Relaxed structures: amorphous Fe72B20Co8

A learned potential made each cell by melting and quenching, and DFT then relaxed it at 0 K.

A cell of the glass, with its volume free (20 B, 8 Co and 72 Fe atoms), relaxed in r2SCAN:
100
Lattice="10.1702 0 0 0 10.1702 0 0 0 10.1702" pbc="T T T"
Fe 4.946 3.598 0.117
Fe 7.232 4.038 0.145
Fe 3.988 8.696 0.157
Fe 8.857 0.6 0.296
Fe 3.808 1.165 0.273
Fe 8.244 6.712 0.324
Fe 2.54 3.761 0.417
Fe 2.09 7.206 0.426
Fe 4.02 5.832 0.531
Fe 9.626 2.983 0.788
B 7.558 2.114 0.861
Fe 0.552 5.378 0.867
Fe 6.122 0.249 1.006
Fe 1.41 1.679 1.135
B 8.711 4.869 1.163
Fe 0.087 8.069 1.274
Fe 5.822 7.719 1.537
Fe 8.083 8.814 1.676
B 2.381 5.578 1.87
Fe 6.403 5.42 2.007
Fe 5.822 2.459 2.051
Fe 2.166 9.303 2.094
Fe 10.11 0.187 2.425
Fe 3.5 2.154 2.406
B 9.828 4.415 2.495
Fe 4.07 4.523 2.499
Fe 3.6 7.212 2.458
Fe 7.904 1.081 2.684
Fe 7.919 3.56 2.715
Fe 8.821 6.206 2.684
Fe 4.319 10.064 2.714
Fe 1.622 3.783 2.781
B 6.473 9.344 2.761
Fe 1.083 6.798 3.092
B 9.378 8.058 3.201
Co 9.987 2.488 3.358
B 5.118 8.34 3.522
Fe 7.105 7.634 3.839
Fe 1.887 1.035 3.92
B 4.859 1.808 3.979
Fe 5.717 3.877 4.033
B 6.673 2.041 4.062
Fe 8.455 9.533 4.221
Fe 2.727 5.487 4.323
Fe 5.062 6.323 4.277
Fe 0.667 8.946 4.353
Fe 5.933 0.062 4.454
Co 7.501 5.424 4.489
Fe 3.01 8.404 4.475
Fe 10.046 4.775 4.623
Co 3.288 2.968 4.736
B 1.222 3.033 4.907
Fe 9.2 7.133 5.214
Fe 10.037 1.175 5.272
Fe 8.029 3.121 5.334
Fe 3.812 0.659 5.555
Co 5.136 8.348 5.574
Co 7.612 0.851 5.717
Co 1.375 6.887 5.778
B 6.478 4.399 5.906
Fe 5.606 2.359 5.959
Fe 4.443 4.492 6.106
Fe 7.239 8.606 6.288
Fe 1.723 9.738 6.291
Fe 2.062 4.437 6.518
Fe 1.972 1.976 6.643
Fe 3.558 6.701 6.582
B 3.618 8.947 6.649
Fe 9.494 9.37 6.613
Fe 10.054 3.381 6.711
Fe 6.032 6.292 6.733
Fe 8.294 5.23 6.763
B 0.206 5.464 6.787
B 8.898 1.675 6.987
Fe 5.605 0.231 7.195
B 7.103 1.979 7.367
Fe 10.148 7.298 7.688
Fe 6.344 3.976 7.969
Fe 3.896 2.55 8.051
Co 2.403 8.157 8.141
Fe 5.038 8.217 8.112
B 0.794 9.272 8.072
Fe 3.252 0.205 8.206
Fe 7.945 0.213 8.166
Fe 7.82 7.221 8.158
Fe 0.311 1.085 8.318
Fe 4.003 4.92 8.369
Fe 1.745 5.805 8.547
Fe 8.526 2.721 8.752
Co 1.074 3.446 8.811
Fe 9.353 5.036 8.965
B 3.662 6.892 9.025
B 2.166 1.735 9.231
Fe 6.279 1.704 9.318
Fe 9.439 8.8 9.346
B 5.119 10.101 9.262
Fe 5.973 6.22 9.465
Fe 6.833 8.848 9.6
B 0.121 6.851 9.692
Fe 1.519 9.827 9.989

A cell of the glass, with its volume free (20 B, 8 Co and 72 Fe atoms), relaxed in r2SCAN:
100
Lattice="10.1553 0 0 0 10.1553 0 0 0 10.1553" pbc="T T T"
Fe 9.844 5.31 0.034
Fe 2.316 5.832 0.032
B 6.283 9.995 0.176
Fe 8.493 2.517 0.335
B 8.091 6.458 0.302
Fe 1.111 3.462 0.445
Fe 4.938 4.308 0.367
Fe 9.927 7.693 0.413
Fe 3.929 10.121 0.616
Co 6.276 1.906 0.706
Fe 5.244 8.153 0.759
Fe 8.357 0.091 1.014
Fe 0.801 9.91 1.019
B 1.621 1.619 1.265
Fe 6.258 6.148 1.255
Co 2.254 8.178 1.291
Fe 3.596 2.397 1.417
B 2.865 4.462 1.503
Fe 3.798 6.416 2.001
Fe 7.61 8.101 1.964
Co 9.372 3.856 2.086
Fe 1.105 5.951 2.092
B 7.719 1.736 2.219
Fe 6.983 3.92 2.159
Fe 6.07 10.017 2.19
Fe 9.947 1.542 2.389
Fe 8.844 6.121 2.415
B 4.274 0.862 2.659
B 5.621 7.704 2.717
Co 1.723 3.219 2.774
Fe 4.577 4.299 2.846
Fe 10.107 8.739 2.917
Fe 4.047 8.905 2.939
Fe 2.182 0.513 3.077
Fe 5.939 2.087 3.305
Co 6.734 6.226 3.55
Fe 7.973 0.021 3.552
Fe 2.2 7.698 3.659
Fe 2.58 5.187 3.844
B 8.379 7.732 3.817
B 8.098 4.644 3.892
Fe 8.25 2.541 4.113
B 0.887 2.221 4.285
Fe 3.609 2.408 4.312
Fe 10.094 4.37 4.269
Fe 4.499 6.713 4.448
Co 5.107 0.296 4.45
Fe 0.244 6.774 4.482
B 1.365 9.349 4.534
Fe 6.152 4.227 4.61
Fe 10.001 0.511 4.656
Fe 6.386 8.422 4.665
Fe 8.285 6.274 5.382
Fe 3.324 9.048 5.402
Fe 1.864 3.622 5.516
Fe 9.026 8.706 5.475
Fe 1.854 1.009 5.813
Fe 7.721 0.738 5.941
B 3.916 0.899 5.884
Fe 4.05 4.611 5.861
Fe 5.707 2.355 5.972
Fe 9.785 2.503 6.035
Fe 2.268 6.471 6.013
Fe 7.934 3.99 6.196
Fe 6.215 5.83 6.504
B 10.055 7.032 6.548
Fe 1.114 8.801 6.49
Fe 0.175 4.989 6.689
Fe 5.631 0.057 6.767
Fe 4.736 7.688 6.8
Fe 3.521 2.463 7.11
Fe 7.168 8.214 7.085
B 2.23 4.649 7.333
Fe 9.724 0.523 7.369
B 2.751 7.96 7.466
Fe 3.383 9.979 7.698
Fe 1.241 2.781 7.79
B 1.55 0.759 7.871
Fe 7.233 2.451 8.009
B 7.282 4.641 8.01
Fe 9.366 8.41 7.979
Fe 5.354 3.97 8.068
Fe 3.787 5.859 8.077
Fe 8.602 6.18 8.138
Fe 1.15 6.757 8.29
Fe 9.314 3.626 8.469
Fe 7.616 0.296 8.726
B 1.105 4.648 8.753
Fe 5.44 9.066 8.753
Fe 6.158 6.399 8.908
Fe 4.997 1.574 8.983
Fe 1.411 9.137 8.996
Fe 3.102 3.695 9.199
Co 3.466 7.911 9.34
Fe 2.574 1.409 9.533
Fe 0.171 1.389 9.599
B 9.5 9.622 9.577
Fe 7.615 8.288 9.67
Co 7.444 4.526 9.979
B 4.442 6.339 10.122

A cell of the glass, with its volume free (20 B, 8 Co and 72 Fe atoms), relaxed in r2SCAN:
100
Lattice="10.1551 0 0 0 10.1551 0 0 0 10.1551" pbc="T T T"
B 6.887 4.059 0.068
Fe 8.755 5 0.223
Fe 2.456 5.389 0.258
Fe 1.584 7.724 0.341
Fe 5.473 9.659 0.424
Fe 7.896 0.681 0.618
Fe 9.96 9.6 0.558
B 2.072 9.689 0.56
Fe 5.801 2.346 0.695
Fe 3.7 0.704 1.231
Co 0.086 1.921 1.298
Fe 3.433 3.186 1.352
Fe 0.407 5.943 1.361
Fe 5.744 7.173 1.366
Fe 8.393 7.24 1.35
Fe 3.533 8.327 1.538
B 9.882 3.888 1.554
Fe 7.915 2.977 1.791
Fe 6.746 5.08 1.792
B 0.166 8.007 1.822
B 7.01 8.966 1.812
Fe 3.918 5.495 2.197
Fe 6.3 0.857 2.502
B 8.757 1.233 2.51
B 5.381 8.9 2.466
Fe 1.56 4.275 2.603
Fe 1.513 9.486 2.598
Fe 2.054 1.761 2.839
B 4.354 1.883 2.789
Fe 8.823 9.403 2.829
Fe 8.89 5.199 2.979
Fe 1.916 7.04 2.992
B 5.585 5.851 3.222
Fe 5.662 3.452 3.254
Fe 7.231 7.334 3.392
Fe 3.987 10.005 3.401
Fe 9.723 2.961 3.491
Co 9.736 7.311 3.574
B 7.683 3.587 3.793
Fe 4.407 7.401 3.84
Fe 3.385 3.37 4.04
Fe 0.122 0.729 4.083
B 2.814 5.444 4.051
Co 6.401 9.427 4.173
Fe 7.782 1.528 4.405
B 2.684 8.672 4.371
Fe 6.942 5.304 4.515
Fe 0.717 5.365 4.627
Fe 5.125 1.435 4.799
Co 0.765 8.743 4.921
Fe 4.635 5.24 5.152
Fe 2.509 0.752 5.258
Fe 1.283 2.965 5.262
Fe 8.599 9.118 5.398
B 9.556 2.071 5.509
Fe 8.846 4.064 5.512
Fe 8.831 6.519 5.574
Co 2.486 6.829 5.637
Fe 6.376 7.514 5.643
Fe 4.417 9.04 5.588
Co 6.498 3.289 5.718
B 2.642 4.643 5.737
Fe 4.146 3.064 6.356
Fe 6.553 10.064 6.405
Fe 0.381 0.587 6.649
Fe 2.387 8.992 6.784
Fe 7.998 1.699 6.926
Fe 6.725 5.481 6.918
B 5.761 1.851 7.016
Fe 4.437 6.946 7.029
Co 0.099 7.882 7.005
Co 4.224 0.578 7.122
Fe 1.019 5.126 7.187
B 7.887 3.755 7.344
Fe 9.928 3.079 7.377
Fe 7.806 7.673 7.521
Fe 2.096 2.638 7.636
B 2.347 0.66 7.934
Fe 3.42 4.795 7.879
Fe 8.966 5.393 7.991
Fe 5.589 8.685 8.118
Fe 8.686 9.766 8.149
Fe 2.106 7.052 8.246
Fe 6.057 3.511 8.296
B 5.243 5.555 8.344
Fe 1.025 9.383 8.707
Fe 6.456 0.836 8.762
Fe 10.018 1.355 9.033
Fe 4.222 2.052 8.988
Fe 3.451 9.387 9.148
Fe 8.204 2.813 9.301
B 0.589 5.797 9.332
Fe 9.55 7.465 9.323
B 2.834 3.49 9.522
Fe 6.851 6.183 9.453
Fe 4.229 7.036 9.612
Fe 0.722 3.762 9.713
Fe 7.415 8.588 9.855
Fe 1.99 1.463 10.002
Fe 4.832 4.611 10.14

A cell of the glass, with its volume free (20 B, 8 Co and 72 Fe atoms), relaxed in r2SCAN:
100
Lattice="10.1548 0 0 0 10.1548 0 0 0 10.1548" pbc="T T T"
Fe 7.487 0.804 0.028
Fe 1.842 2.59 0.234
Fe 2.759 6.52 0.175
Fe 6.414 8.835 0.395
Fe 0.15 6.898 0.487
Fe 1.604 8.892 0.516
Fe 8.532 5.087 0.552
Fe 6.326 6.401 0.584
Fe 3.27 0.572 0.703
Fe 9.403 9.584 0.699
Co 4.085 8.416 0.834
Co 5.55 1.404 0.898
B 0.961 0.866 1.08
Fe 4.012 3.296 1.081
Fe 2.038 4.777 1.825
Fe 7.544 2.579 1.886
Fe 8.175 7.67 1.884
Fe 5.987 4.418 1.961
B 5.077 9.895 1.959
Fe 10.102 3.486 2.057
Fe 4.146 6.081 2.116
B 0.105 8.131 2.102
Fe 7.174 10.042 2.301
Fe 9.402 1.229 2.371
Fe 2.109 7.565 2.406
Fe 10.034 5.885 2.619
Fe 2.079 2.018 2.664
B 8.228 4.467 2.703
Fe 5.613 7.92 2.738
Fe 0.985 9.877 2.832
B 9.109 9.329 2.93
Fe 5.271 1.836 3.057
Fe 3.338 9.779 3.196
Fe 3.816 3.912 3.473
B 8.697 3.015 3.645
Fe 7.352 6.268 3.582
Fe 7.73 1.233 4.103
Fe 6.711 3.718 4.135
Fe 1.326 4.032 4.14
Fe 2.449 6.068 4.062
B 3.822 7.74 4.058
Fe 9.862 7.667 4.1
Fe 5.469 9.899 4.174
Co 4.882 5.791 4.413
Fe 7.65 8.694 4.406
Fe 3.438 1.9 4.648
Fe 0.207 2.058 4.574
Fe 9.177 4.851 4.627
B 1.843 0.463 4.714
Fe 1.894 8.479 4.818
Fe 9.828 9.969 4.979
Fe 5.622 7.728 5.4
Fe 5.943 1.829 5.53
B 5.096 3.977 5.469
Fe 2.96 4.519 5.838
Fe 6.902 5.384 5.83
Fe 0.81 6.135 5.834
Fe 8.371 2.933 5.881
B 8.142 0.823 6.033
Fe 3.852 10.062 6.141
Fe 8.495 7.07 6.156
Fe 3.335 7.243 6.211
B 0.117 8.169 6.281
Fe 1.763 1.969 6.416
Fe 6.333 9.795 6.537
B 8.763 5.002 6.723
Fe 4.131 2.733 6.809
Co 0.523 4.003 6.805
Fe 1.413 9.759 6.819
Fe 4.847 5.548 7.047
Fe 8.651 9.322 7.065
B 4.708 8.426 7.232
Co 9.729 1.476 7.311
Fe 6.355 3.533 7.334
B 1.448 7.567 7.287
B 5.243 1.211 7.393
Fe 6.649 7.713 7.631
Co 7.357 1.416 7.905
Fe 2.39 5.738 7.986
Fe 9.825 6.182 8.163
Fe 3.14 0.976 8.271
Co 2.582 3.449 8.284
Fe 8.841 3.66 8.324
Fe 7.225 5.563 8.424
B 0.683 2.728 8.496
Fe 2.905 8.634 8.473
Co 0.125 8.653 8.57
B 7.319 9.496 8.628
Fe 5.169 9.828 8.745
B 8.976 0.165 8.845
Fe 4.722 7.159 9.025
Fe 0.973 0.62 9.138
Fe 4.941 2.274 9.112
B 1.405 7.221 9.054
Fe 4.718 4.744 9.364
Fe 8.235 7.607 9.436
Fe 0.658 4.6 9.649
Fe 6.877 3.456 9.857
B 2.746 4.516 9.985
Fe 9.429 2.184 10.101
